Relaxed structures from a DFT study of these cases:
- tricarbonyl(trimethylenemethane)ruthenium adsorbed on a full inhibitor layer of acetic acid (bound by AcOH + OH* → C2H3O2* + H2O; 3.9 per nm²) on amorphous Ta2O5 with 4.7 OH per nm²
- the reaction Ru(tmm)(CO)3 → Ru(tmm)(CO)2* + CO (Ru(tmm)(CO)3 = tricarbonyl(trimethylenemethane)ruthenium) at a full inhibitor layer of acetic acid (bound by AcOH + OH* → C2H3O2* + H2O; 3.9 per nm²) on amorphous Ta2O5 with 4.7 OH per nm²
- the reaction [C2H3O2]* + Ru(tmm)(CO)3 → [C2H3O2]Ru(tmm)(CO)2* + CO (Ru(tmm)(CO)3 = tricarbonyl(trimethylenemethane)ruthenium) at a full inhibitor layer of acetic acid (bound by AcOH + OH* → C2H3O2* + H2O; 3.9 per nm²) on amorphous Ta2O5 with 4.7 OH per nm²
- tricarbonyl(trimethylenemethane)ruthenium adsorbed on a full inhibitor layer of acetic acid (bound by AcOH + OH* → C2H3O2* + H2O; 3.9 per nm²), less one molecule per cell, on amorphous Ta2O5 with 4.7 OH per nm²
- the reaction O-H* + Ru(tmm)(CO)3 → O-Ru(CO)3(tmm·H)* (Ru(tmm)(CO)3 = tricarbonyl(trimethylenemethane)ruthenium) at a full inhibitor layer of acetic acid (bound by AcOH + OH* → C2H3O2* + H2O; 3.9 per nm²), less one molecule per cell, on amorphous Ta2O5 with 4.7 OH per nm²
- the reaction [C2H3O2]* + Ru(tmm)(CO)3 → [C2H3O2]Ru(tmm)(CO)2* + CO (Ru(tmm)(CO)3 = tricarbonyl(trimethylenemethane)ruthenium) at a full inhibitor layer of acetic acid (bound by AcOH + OH* → C2H3O2* + H2O; 3.9 per nm²), less one molecule per cell, on amorphous Ta2O5 with 4.7 OH per nm²
- the reaction Ru(tmm)(CO)3 → Ru(tmm)(CO)2* + CO (Ru(tmm)(CO)3 = tricarbonyl(trimethylenemethane)ruthenium) at a full inhibitor layer of acetic acid (bound by AcOH + OH* → C2H3O2* + H2O; 3.9 per nm²), less one molecule per cell, on amorphous Ta2O5 with 4.7 OH per nm²

They can include metastable forms and reference structures, such as a clean host or a free molecule. Learned potentials proposed many of the starting structures, and made any amorphous part.

A slab (C16H28O73RuTa24), relaxed in r2SCAN+rVV10 with the first 49 atoms held:
142
Lattice="11.1278 0 0 -0.443 11.4116 0 0 0 30" pbc="T T F"
H 3.724 9.519 6
H 2.882 7.387 6.176
O 2.842 9.295 6.318
O 2.924 6.495 6.567
H 0.595 9.244 6.573
H 1.854 0.684 7.546
O 0.745 9.534 7.479
H 6.773 5.905 7.679
O 9.882 7.999 7.74
O 7.698 6.181 7.752
O 4.599 10.291 7.785
O 2.536 0.328 8.125
O 4.84 5.154 8.054
Ta 2.679 9.712 8.248
Ta 3.183 6.081 8.387
O 7.596 0.341 8.471
O 9.711 10.951 8.577
H 5.228 4.593 8.747
O 1.61 5.16 8.701
O 10.525 2.332 8.774
O 10.202 5.142 8.752
Ta 9.133 6.652 8.841
O 3.209 7.957 8.753
Ta 5.841 0.005 9.033
O 1.934 2.64 8.963
Ta 10.502 9.309 9.037
O 4.866 1.625 9.154
Ta 9.224 1.087 9.33
Ta 0.371 3.85 9.551
O 7.918 2.576 9.663
O 1.227 9.525 9.707
Ta 3.028 1.444 9.814
O 8.508 8.423 9.819
O 3.427 10.754 9.916
O -0.254 7.551 10.129
O 3.652 5.793 10.381
O 8.093 5.995 10.474
O 5.946 4.169 10.618
O 5.814 10.594 10.649
Ta 7.89 4.029 10.814
O 9.86 3.814 10.904
O 9.649 0.663 11.041
O 5.704 8.032 10.97
O 10.435 9.963 11.014
O 1.763 1.004 11.234
O 3.557 2.826 11.165
O 1.224 3.877 11.188
Ta 7.494 7.897 11.373
O 2.809 8.551 11.393
Ta 4.338 4.617 11.553
Ta 0.841 8.467 11.562
Ta 4.341 9.604 11.604
Ta 0.251 0.027 12.206
O 7.658 9.501 12.372
O -0.078 2.038 12.537
O 3.668 11.114 12.549
O 8.006 3.547 12.578
O 1.143 6.873 12.556
Ta 1.948 2.714 12.716
O 0.991 9.975 12.723
O 2.906 4.651 12.921
O 5.386 5.523 12.877
Ta 10.059 3.609 12.977
O 9.942 5.497 12.976
O 7.672 6.9 13.063
O 9.982 8.315 13.105
O 4.947 9.008 13.352
O 1.639 0.897 13.687
O 3.563 2.341 13.696
O 9.838 11.096 13.735
O 0.773 3.939 13.789
Ta 8.59 9.746 13.986
Ta 1.828 5.839 14.084
Ta 3.497 0.452 14.22
Ta 6.531 5.883 14.331
Ta 9.698 6.833 14.303
O 3.025 7.233 14.406
O 9.367 3.147 14.695
O 5.328 0.682 14.843
O 2.985 10.018 14.946
O 7.361 10.77 14.965
O 6.368 4.125 15.076
O 0.22 6.452 15.053
Ta 4.214 8.603 15.051
O 8.356 5.646 15.215
O 5.637 7.101 15.322
O 8.689 8.338 15.26
H 0.46 9.802 15.462
O 2.482 4.957 15.682
Ta 7.976 3.541 15.913
H 10.273 0.062 16.063
Ta 6.476 0.065 16.179
O 2.984 0.976 16.178
O 7.405 1.842 16.225
O 5.305 9.673 16.292
H 4.507 3.523 16.505
C 0.448 9.47 16.496
H 1.262 8.819 16.78
C 2.634 4.452 16.905
O 3.423 7.788 16.947
C 9.819 11.038 17.056
C 4.069 4.192 17.248
H 4.636 5.123 17.181
Ru 9.594 8.747 17.235
C 3.588 0.914 17.293
O 4.807 0.609 17.43
C -0.176 10.293 17.478
O 9.227 3.677 17.585
O 1.697 4.239 17.637
O 7.264 4.577 17.674
H 9.684 0.164 17.796
C 10.224 7.07 17.76
H 4.757 9.444 17.777
O 6.748 11.265 18.027
H 4.167 3.771 18.246
C 3.553 8.066 18.154
C 7.964 8.455 18.158
H 2.122 2.043 18.35
C 8.335 4.269 18.294
O 10.719 6.168 18.28
C 2.788 1.197 18.52
O 4.263 9.065 18.576
H 2.164 0.32 18.712
H 2.02 6.739 18.805
O 7.047 8.171 18.795
C -0.331 9.667 18.769
H 0.469 9.033 19.139
C 7.229 0.55 19.157
O 7.097 1.756 19.206
C 2.91 7.227 19.196
H 3.442 1.367 19.371
H 3.626 6.445 19.467
H 10.247 10.204 19.534
C 8.521 4.542 19.731
H 9.571 4.473 19.999
H 8.111 5.522 19.973
H 2.699 7.811 20.09
H 7.957 10.554 20.247
H 7.946 3.782 20.264
H 6.232 10.345 20.426
C 7.019 11.099 20.364
H 7.486 0.293 21.266

A slab (C10H22O71Ta24), relaxed in r2SCAN+rVV10 with the first 49 atoms held:
127
Lattice="11.1278 0 0 -0.443 11.4116 0 0 0 27.5" pbc="T T F"
H 3.724 9.519 6
H 2.882 7.387 6.176
O 2.842 9.295 6.318
O 2.924 6.495 6.567
H 0.595 9.244 6.573
H 1.854 0.684 7.546
O 0.745 9.534 7.479
H 6.773 5.905 7.679
O 9.882 7.999 7.74
O 7.698 6.181 7.752
O 4.599 10.291 7.785
O 2.536 0.328 8.125
O 4.84 5.154 8.054
Ta 2.679 9.712 8.248
Ta 3.183 6.081 8.387
O 7.596 0.341 8.471
O 9.711 10.951 8.577
H 5.228 4.593 8.747
O 1.61 5.16 8.701
O 10.525 2.332 8.774
O 10.202 5.142 8.752
Ta 9.133 6.652 8.841
O 3.209 7.957 8.753
Ta 5.841 0.005 9.033
O 1.934 2.64 8.963
Ta 10.502 9.309 9.037
O 4.866 1.625 9.154
Ta 9.224 1.087 9.33
Ta 0.371 3.85 9.551
O 7.918 2.576 9.663
O 1.227 9.525 9.707
Ta 3.028 1.444 9.814
O 8.508 8.423 9.819
O 3.427 10.754 9.916
O -0.254 7.551 10.129
O 3.652 5.793 10.381
O 8.093 5.995 10.474
O 5.946 4.169 10.618
O 5.814 10.594 10.649
Ta 7.89 4.029 10.814
O 9.86 3.814 10.904
O 9.649 0.663 11.041
O 5.704 8.032 10.97
O 10.435 9.963 11.014
O 1.763 1.004 11.234
O 3.557 2.826 11.165
O 1.224 3.877 11.188
Ta 7.494 7.897 11.373
O 2.809 8.551 11.393
Ta 4.336 4.61 11.552
Ta 0.838 8.478 11.557
Ta 4.324 9.626 11.65
Ta 0.267 0.029 12.188
O 7.654 9.481 12.412
O -0.068 2.034 12.524
O 8.002 3.577 12.584
O 1.193 6.884 12.584
O 3.668 11.09 12.632
Ta 1.963 2.706 12.719
O 1.022 9.987 12.689
O 2.911 4.647 12.942
O 5.398 5.447 12.912
O 10.003 5.48 12.935
Ta 10.067 3.6 12.956
O 10.021 8.289 12.995
O 7.686 6.866 13.051
O 4.912 8.924 13.371
O 1.644 0.894 13.665
O 3.576 2.325 13.697
O 0.776 3.918 13.801
O 9.949 11.054 13.764
Ta 8.679 9.722 13.973
Ta 1.802 5.839 14.076
Ta 9.71 6.839 14.244
Ta 3.449 0.479 14.345
Ta 6.566 5.839 14.332
O 9.344 3.059 14.645
O 3.054 7.106 14.576
O 5.328 0.756 14.974
O 2.987 9.967 14.954
O 7.559 10.884 14.957
O 0.199 6.496 15.061
Ta 4.226 8.596 15.11
O 6.427 4.106 15.205
O 8.408 5.625 15.173
O 8.844 8.35 15.238
O 5.714 7.077 15.316
O 2.308 4.803 15.744
H 0.186 0.913 15.897
Ta 8.071 3.529 15.944
Ta 6.597 0.069 16.096
O 2.804 0.883 16.13
O 5.428 9.739 16.139
O 7.571 1.848 16.443
C 0.577 1.118 16.898
H 0.684 2.204 16.965
C 2.503 4.906 17.015
C 1.918 0.46 17.055
H 4.575 4.45 17.102
O 3.697 7.853 17.068
H 3.54 3.05 17.184
O 9.705 3.995 17.236
C 3.642 4.079 17.536
H 11.013 0.76 17.656
O 1.812 5.638 17.738
O 7.713 4.644 17.773
O 5.467 0.669 17.856
O 1.768 11.071 17.904
C 8.967 4.689 18.012
H 6.212 6.972 18.092
H 5.999 8.714 18.063
O 6.911 11.03 18.112
C 4.211 7.543 18.16
C 5.631 7.799 18.515
C 6.325 0.156 18.64
H 3.696 4.111 18.621
H 10.106 6.34 18.578
H 2.694 6.468 18.615
C 9.559 5.532 19.071
O 3.524 6.905 19.054
H 10.301 4.957 19.625
H 5.757 7.787 19.595
H 8.795 5.938 19.727
C 6.118 0.146 20.111
H 5.405 0.913 20.401
H 5.263 10.584 20.385
H 7.069 0.265 20.628

A slab (C10H22O71Ta24), relaxed in r2SCAN+rVV10 with the first 49 atoms held:
127
Lattice="11.1278 0 0 -0.443 11.4116 0 0 0 27.5" pbc="T T F"
H 3.724 9.519 6
H 2.882 7.387 6.176
O 2.842 9.295 6.318
O 2.924 6.495 6.567
H 0.595 9.244 6.573
H 1.854 0.684 7.546
O 0.745 9.534 7.479
H 6.773 5.905 7.679
O 9.882 7.999 7.74
O 7.698 6.181 7.752
O 4.599 10.291 7.785
O 2.536 0.328 8.125
O 4.84 5.154 8.054
Ta 2.679 9.712 8.248
Ta 3.183 6.081 8.387
O 7.596 0.341 8.471
O 9.711 10.951 8.577
H 5.228 4.593 8.747
O 1.61 5.16 8.701
O 10.525 2.332 8.774
O 10.202 5.142 8.752
Ta 9.133 6.652 8.841
O 3.209 7.957 8.753
Ta 5.841 0.005 9.033
O 1.934 2.64 8.963
Ta 10.502 9.309 9.037
O 4.866 1.625 9.154
Ta 9.224 1.087 9.33
Ta 0.371 3.85 9.551
O 7.918 2.576 9.663
O 1.227 9.525 9.707
Ta 3.028 1.444 9.814
O 8.508 8.423 9.819
O 3.427 10.754 9.916
O -0.254 7.551 10.129
O 3.652 5.793 10.381
O 8.093 5.995 10.474
O 5.946 4.169 10.618
O 5.814 10.594 10.649
Ta 7.89 4.029 10.814
O 9.86 3.814 10.904
O 9.649 0.663 11.041
O 5.704 8.032 10.97
O 10.435 9.963 11.014
O 1.763 1.004 11.234
O 3.557 2.826 11.165
O 1.224 3.877 11.188
Ta 7.494 7.897 11.373
O 2.809 8.551 11.393
Ta 4.34 4.613 11.552
Ta 0.84 8.477 11.552
Ta 4.323 9.631 11.652
Ta 0.265 0.029 12.191
O 7.66 9.484 12.402
O -0.066 2.032 12.525
O 8.004 3.56 12.579
O 1.177 6.871 12.56
O 3.661 11.101 12.624
Ta 1.965 2.707 12.714
O 1.015 9.982 12.695
O 2.91 4.645 12.93
O 5.393 5.463 12.911
O 9.984 5.48 12.942
Ta 10.068 3.6 12.956
O 10.014 8.28 13.003
O 7.669 6.881 13.066
O 4.906 8.953 13.385
O 1.645 0.892 13.666
O 3.581 2.328 13.689
O 0.78 3.921 13.799
O 9.937 11.057 13.764
Ta 8.686 9.706 13.968
Ta 1.806 5.843 14.055
Ta 3.451 0.484 14.341
Ta 6.543 5.859 14.347
Ta 9.706 6.831 14.262
O 3.045 7.139 14.508
O 9.356 3.08 14.646
O 5.328 0.729 14.979
O 2.978 9.987 14.96
O 7.535 10.834 14.96
O 0.208 6.482 15.06
Ta 4.207 8.598 15.118
O 6.414 4.108 15.176
O 8.385 5.639 15.187
O 5.663 7.079 15.341
O 8.861 8.348 15.251
O 2.407 4.823 15.701
H 0.165 1.035 15.8
Ta 8.05 3.525 15.927
Ta 6.591 0.035 16.105
O 2.816 0.936 16.127
O 5.391 9.721 16.207
O 7.583 1.828 16.381
H 0.754 2.493 16.562
C 0.575 1.429 16.734
H 3.977 3.246 16.93
C 1.864 0.726 17.043
C 2.561 4.855 16.981
O 3.433 7.895 17.017
O 9.683 4.027 17.218
H 4.643 4.824 17.324
H 10.991 1.291 17.543
C 3.787 4.161 17.493
O 1.758 5.43 17.728
O 7.661 4.534 17.792
O 5.523 0.776 17.852
O 2.059 0.041 18.02
C 8.915 4.638 18.028
O 6.951 11.115 18.123
C 3.328 8.151 18.236
H 3.436 10.236 18.441
H 2.304 6.54 18.516
C 6.431 0.356 18.638
H 3.702 3.954 18.557
H 4.978 9.382 18.613
H 9.537 6.49 18.744
C 3.918 9.35 18.868
O 2.687 7.354 19.026
C 9.452 5.468 19.127
H 10.449 5.133 19.401
H 3.768 9.326 19.943
H 8.769 5.479 19.973
C 6.373 0.649 20.094
H 6.691 1.684 20.24
H 5.346 0.57 20.447
H 6.596 11.405 20.649

A slab (C17H28O74RuTa24), relaxed in r2SCAN+rVV10 with the first 49 atoms held:
144
Lattice="11.1278 0 0 -0.443 11.4116 0 0 0 30" pbc="T T F"
H 3.724 9.519 6
H 2.882 7.387 6.176
O 2.842 9.295 6.318
O 2.924 6.495 6.567
H 0.595 9.244 6.573
H 1.854 0.684 7.546
O 0.745 9.534 7.479
H 6.773 5.905 7.679
O 9.882 7.999 7.74
O 7.698 6.181 7.752
O 4.599 10.291 7.785
O 2.536 0.328 8.125
O 4.84 5.154 8.054
Ta 2.679 9.712 8.248
Ta 3.183 6.081 8.387
O 7.596 0.341 8.471
O 9.711 10.951 8.577
H 5.228 4.593 8.747
O 1.61 5.16 8.701
O 10.525 2.332 8.774
O 10.202 5.142 8.752
Ta 9.133 6.652 8.841
O 3.209 7.957 8.753
Ta 5.841 0.005 9.033
O 1.934 2.64 8.963
Ta 10.502 9.309 9.037
O 4.866 1.625 9.154
Ta 9.224 1.087 9.33
Ta 0.371 3.85 9.551
O 7.918 2.576 9.663
O 1.227 9.525 9.707
Ta 3.028 1.444 9.814
O 8.508 8.423 9.819
O 3.427 10.754 9.916
O -0.254 7.551 10.129
O 3.652 5.793 10.381
O 8.093 5.995 10.474
O 5.946 4.169 10.618
O 5.814 10.594 10.649
Ta 7.89 4.029 10.814
O 9.86 3.814 10.904
O 9.649 0.663 11.041
O 5.704 8.032 10.97
O 10.435 9.963 11.014
O 1.763 1.004 11.234
O 3.557 2.826 11.165
O 1.224 3.877 11.188
Ta 7.494 7.897 11.373
O 2.809 8.551 11.393
Ta 4.336 4.611 11.552
Ta 0.835 8.479 11.558
Ta 4.331 9.612 11.643
Ta 0.263 0.03 12.192
O 7.656 9.48 12.412
O -0.07 2.034 12.527
O 8 3.564 12.582
O 1.186 6.882 12.575
O 3.679 11.098 12.623
Ta 1.963 2.707 12.715
O 1.025 9.99 12.689
O 2.911 4.644 12.943
O 5.393 5.458 12.907
O 9.991 5.477 12.934
Ta 10.061 3.598 12.962
O 7.678 6.865 13.047
O 10.02 8.29 12.998
O 4.913 8.927 13.364
O 1.643 0.897 13.672
O 3.58 2.317 13.681
O 0.775 3.92 13.8
O 9.947 11.056 13.765
Ta 8.673 9.726 13.978
Ta 1.801 5.841 14.071
Ta 9.7 6.84 14.242
Ta 3.455 0.46 14.313
Ta 6.556 5.842 14.336
O 3.045 7.119 14.562
O 9.344 3.083 14.66
O 2.997 9.971 14.949
O 5.294 0.756 15.019
O 7.551 10.891 14.952
O 0.193 6.491 15.053
Ta 4.232 8.591 15.111
O 6.412 4.108 15.192
O 8.393 5.632 15.174
O 8.823 8.345 15.233
O 5.697 7.074 15.326
O 2.323 4.823 15.742
H 0.997 2.675 15.991
Ta 8.052 3.543 15.952
Ta 6.595 0.065 16.114
O 2.803 0.894 16.124
O 5.433 9.731 16.133
H -0.049 1.27 16.154
O 7.563 1.853 16.434
O 0.382 9.364 16.454
C 0.704 1.877 16.67
C 1.853 0.992 17.012
C 2.454 4.976 17.023
O 3.639 7.901 17.057
H 3.636 3.201 17.208
O 9.641 4.035 17.27
H 4.53 4.693 17.333
C 0.672 8.829 17.403
H 0.261 2.279 17.577
C 3.593 4.207 17.628
O 1.71 5.713 17.679
O 7.631 4.654 17.771
O 5.531 0.618 17.911
C 8.877 4.706 18.047
O 1.95 0.368 18.067
O 6.994 11.004 18.066
C 4.082 7.631 18.196
H 5.883 8.782 18.152
H 6.078 7.042 18.256
H 9.658 1.142 18.62
H 2.527 6.6 18.607
C 5.482 7.888 18.619
C 6.444 0.135 18.659
H 3.521 4.176 18.712
H 10.063 6.297 18.696
H 9.723 10.154 18.806
C 9.44 5.517 19.144
O 3.341 7.034 19.067
C 10.017 1.271 19.636
H 10.114 4.901 19.742
H 5.548 7.916 19.704
H 8.658 5.956 19.756
C 10.052 10.316 19.827
Ru 0.976 0.487 20.037
C 6.364 0.193 20.136
H 9.81 2.229 20.102
H 10.231 9.432 20.425
C 10.118 0.117 20.473
H 7.29 0.622 20.523
H 5.496 0.763 20.455
C 1.761 2.127 20.497
H 5.853 10.587 20.527
C 1.923 10.819 20.703
O 2.174 3.144 20.853
O 2.753 10.159 21.155
C 10.775 0.355 21.733
H 10.593 1.295 22.241
H 10.521 10.921 22.384

A slab (C16H28O73RuTa24), relaxed in r2SCAN+rVV10 with the first 49 atoms held:
142
Lattice="11.1278 0 0 -0.443 11.4116 0 0 0 30" pbc="T T F"
H 3.724 9.519 6
H 2.882 7.387 6.176
O 2.842 9.295 6.318
O 2.924 6.495 6.567
H 0.595 9.244 6.573
H 1.854 0.684 7.546
O 0.745 9.534 7.479
H 6.773 5.905 7.679
O 9.882 7.999 7.74
O 7.698 6.181 7.752
O 4.599 10.291 7.785
O 2.536 0.328 8.125
O 4.84 5.154 8.054
Ta 2.679 9.712 8.248
Ta 3.183 6.081 8.387
O 7.596 0.341 8.471
O 9.711 10.951 8.577
H 5.228 4.593 8.747
O 1.61 5.16 8.701
O 10.525 2.332 8.774
O 10.202 5.142 8.752
Ta 9.133 6.652 8.841
O 3.209 7.957 8.753
Ta 5.841 0.005 9.033
O 1.934 2.64 8.963
Ta 10.502 9.309 9.037
O 4.866 1.625 9.154
Ta 9.224 1.087 9.33
Ta 0.371 3.85 9.551
O 7.918 2.576 9.663
O 1.227 9.525 9.707
Ta 3.028 1.444 9.814
O 8.508 8.423 9.819
O 3.427 10.754 9.916
O -0.254 7.551 10.129
O 3.652 5.793 10.381
O 8.093 5.995 10.474
O 5.946 4.169 10.618
O 5.814 10.594 10.649
Ta 7.89 4.029 10.814
O 9.86 3.814 10.904
O 9.649 0.663 11.041
O 5.704 8.032 10.97
O 10.435 9.963 11.014
O 1.763 1.004 11.234
O 3.557 2.826 11.165
O 1.224 3.877 11.188
Ta 7.494 7.897 11.373
O 2.809 8.551 11.393
Ta 4.336 4.611 11.552
Ta 0.835 8.478 11.557
Ta 4.333 9.608 11.643
Ta 0.264 0.031 12.191
O 7.653 9.482 12.406
O -0.071 2.034 12.527
O 8.001 3.562 12.582
O 1.185 6.882 12.575
O 3.681 11.099 12.617
Ta 1.962 2.709 12.715
O 1.023 9.989 12.689
O 2.909 4.646 12.942
O 5.393 5.459 12.907
O 9.99 5.477 12.939
Ta 10.06 3.599 12.964
O 10.015 8.287 12.993
O 7.676 6.872 13.053
O 4.903 8.929 13.369
O 1.645 0.899 13.672
O 3.585 2.321 13.671
O 0.775 3.919 13.803
O 9.947 11.055 13.766
Ta 8.674 9.726 13.973
Ta 1.799 5.841 14.071
Ta 9.7 6.841 14.248
Ta 3.463 0.466 14.302
Ta 6.551 5.849 14.34
O 3.045 7.117 14.56
O 9.346 3.088 14.663
O 2.981 9.976 14.949
O 5.304 0.757 15
O 7.548 10.884 14.952
O 0.194 6.493 15.054
Ta 4.214 8.596 15.117
O 6.41 4.112 15.193
O 8.39 5.639 15.18
O 8.846 8.359 15.241
O 5.691 7.081 15.327
O 2.325 4.823 15.743
Ta 8.049 3.542 15.951
Ta 6.592 0.063 16.108
O 2.825 0.929 16.107
O 5.42 9.735 16.135
H 1.034 2.685 16.161
H -0.052 1.312 16.33
O 7.563 1.851 16.427
C 0.76 1.863 16.818
C 1.898 0.917 17.024
C 2.458 4.964 17.023
O 3.635 7.898 17.062
H 3.671 3.203 17.151
O 9.636 4.015 17.284
H 4.527 4.705 17.394
C 3.592 4.183 17.623
O 1.721 5.7 17.687
H 0.391 2.226 17.774
O 7.624 4.636 17.776
O 5.52 0.641 17.898
O 2.005 0.156 17.982
C 8.868 4.677 18.063
O 6.974 11.012 18.066
C 4.082 7.632 18.2
H 5.854 8.829 18.177
H 6.093 7.096 18.262
H 9.794 0.697 18.599
H 2.548 6.562 18.603
C 5.473 7.921 18.631
C 6.428 0.158 18.652
H 3.484 4.094 18.701
H 9.959 6.318 18.74
H 10.044 9.729 18.654
O 3.352 7.014 19.067
C 9.42 5.472 19.178
C 10.132 0.787 19.624
H 10.161 4.882 19.717
H 5.532 7.939 19.717
C 10.325 9.861 19.693
H 8.635 5.83 19.837
Ru 1.129 0.123 19.994
C 6.339 0.218 20.129
H 9.863 1.704 20.139
H 10.555 8.963 20.254
H 5.622 0.973 20.441
C 9.855 11.009 20.396
H 7.329 0.395 20.547
C 1.821 1.784 20.519
H 5.548 10.659 20.492
C 2.154 10.525 20.59
O 2.185 2.809 20.907
O 3.034 9.9 21
C 10.492 11.223 21.673
H 10.685 0.708 22.228
H -0.396 10.358 22.28

A slab (C15H26O73RuTa24), relaxed in r2SCAN+rVV10 with the first 49 atoms held:
139
Lattice="11.1278 0 0 -0.443 11.4116 0 0 0 27.5" pbc="T T F"
H 3.724 9.519 6
H 2.882 7.387 6.176
O 2.842 9.295 6.318
O 2.924 6.495 6.567
H 0.595 9.244 6.573
H 1.854 0.684 7.546
O 0.745 9.534 7.479
H 6.773 5.905 7.679
O 9.882 7.999 7.74
O 7.698 6.181 7.752
O 4.599 10.291 7.785
O 2.536 0.328 8.125
O 4.84 5.154 8.054
Ta 2.679 9.712 8.248
Ta 3.183 6.081 8.387
O 7.596 0.341 8.471
O 9.711 10.951 8.577
H 5.228 4.593 8.747
O 1.61 5.16 8.701
O 10.525 2.332 8.774
O 10.202 5.142 8.752
Ta 9.133 6.652 8.841
O 3.209 7.957 8.753
Ta 5.841 0.005 9.033
O 1.934 2.64 8.963
Ta 10.502 9.309 9.037
O 4.866 1.625 9.154
Ta 9.224 1.087 9.33
Ta 0.371 3.85 9.551
O 7.918 2.576 9.663
O 1.227 9.525 9.707
Ta 3.028 1.444 9.814
O 8.508 8.423 9.819
O 3.427 10.754 9.916
O -0.254 7.551 10.129
O 3.652 5.793 10.381
O 8.093 5.995 10.474
O 5.946 4.169 10.618
O 5.814 10.594 10.649
Ta 7.89 4.029 10.814
O 9.86 3.814 10.904
O 9.649 0.663 11.041
O 5.704 8.032 10.97
O 10.435 9.963 11.014
O 1.763 1.004 11.234
O 3.557 2.826 11.165
O 1.224 3.877 11.188
Ta 7.494 7.897 11.373
O 2.809 8.551 11.393
Ta 4.329 4.612 11.562
Ta 0.782 8.419 11.572
Ta 4.362 9.524 11.559
Ta 0.238 0.001 12.216
O -0.05 2.025 12.549
O 1.292 6.798 12.502
O 7.686 9.413 12.457
O 3.794 11.157 12.507
O 7.981 3.503 12.565
Ta 1.934 2.728 12.723
O 10.216 8.055 12.724
O 0.996 9.983 12.716
O 5.376 5.504 12.902
Ta 10.013 3.57 12.982
O 2.909 4.618 12.969
O 9.934 5.414 12.996
O 7.67 6.828 13.008
O 4.875 8.974 13.35
O 3.57 2.287 13.649
O 9.709 11.101 13.69
O 1.627 0.881 13.761
O 0.755 3.924 13.823
Ta 3.498 0.382 14.069
Ta 1.745 5.832 14.087
Ta 9.636 6.975 14.113
Ta 8.195 10.161 14.155
O 6.716 11.344 14.286
Ta 6.516 5.905 14.353
O 3.006 7.173 14.534
O 9.282 3.048 14.675
O 8.66 8.48 14.934
O 2.918 10.027 14.935
O 0.138 6.624 14.95
Ta 4.156 8.605 15.064
O 6.326 4.171 15.17
O 8.33 5.655 15.17
O 4.888 0.777 15.331
O 5.629 7.153 15.337
O 2.257 4.974 15.8
Ta 7.985 3.616 15.918
H -0.401 11.383 15.966
Ta 6.501 0.162 16.129
O 8.031 10.687 16.138
O 5.354 9.753 16.2
H 10.821 1.723 16.397
O 7.396 1.937 16.417
C 0.244 0.815 16.61
H 4.16 3.636 16.89
H 8.273 10.089 16.853
O 3.342 8.086 17.028
H 1.497 10.209 16.973
C 2.513 4.998 17.091
H 4.611 5.315 17.116
C 1.532 0.914 17.217
O 9.668 3.989 17.198
C 3.904 4.544 17.437
C 1.673 11.074 17.599
H 5.241 9.17 17.651
O 7.681 4.594 17.796
O 5.251 0.796 17.908
O 1.692 5.349 17.919
H 1.145 2.899 18.004
C 8.94 4.608 18.04
H 2.612 11.1 18.14
C 1.676 1.97 18.169
C 3.67 8.312 18.21
O 6.675 11.167 18.196
H 4.002 4.389 18.509
O 4.806 8.862 18.521
O 9.475 9.082 18.455
C 10.056 10.06 18.628
C 6.101 0.326 18.715
H 2.597 2.028 18.737
Ru 0.328 0.283 18.794
H 9.298 6.396 19.061
H 10.589 5.178 19.233
C 9.514 5.332 19.192
H 2.364 6.97 19.174
C 9.969 1.358 19.33
C 2.759 7.976 19.327
H 1.909 8.664 19.271
O 9.084 2.026 19.625
H 9.021 5.007 20.108
C 5.952 0.43 20.189
H 3.255 8.087 20.287
C 1.122 0.005 20.511
H 4.928 0.683 20.455
H 6.622 1.216 20.545
H 5.814 10.907 20.656
O 1.216 11.247 21.509
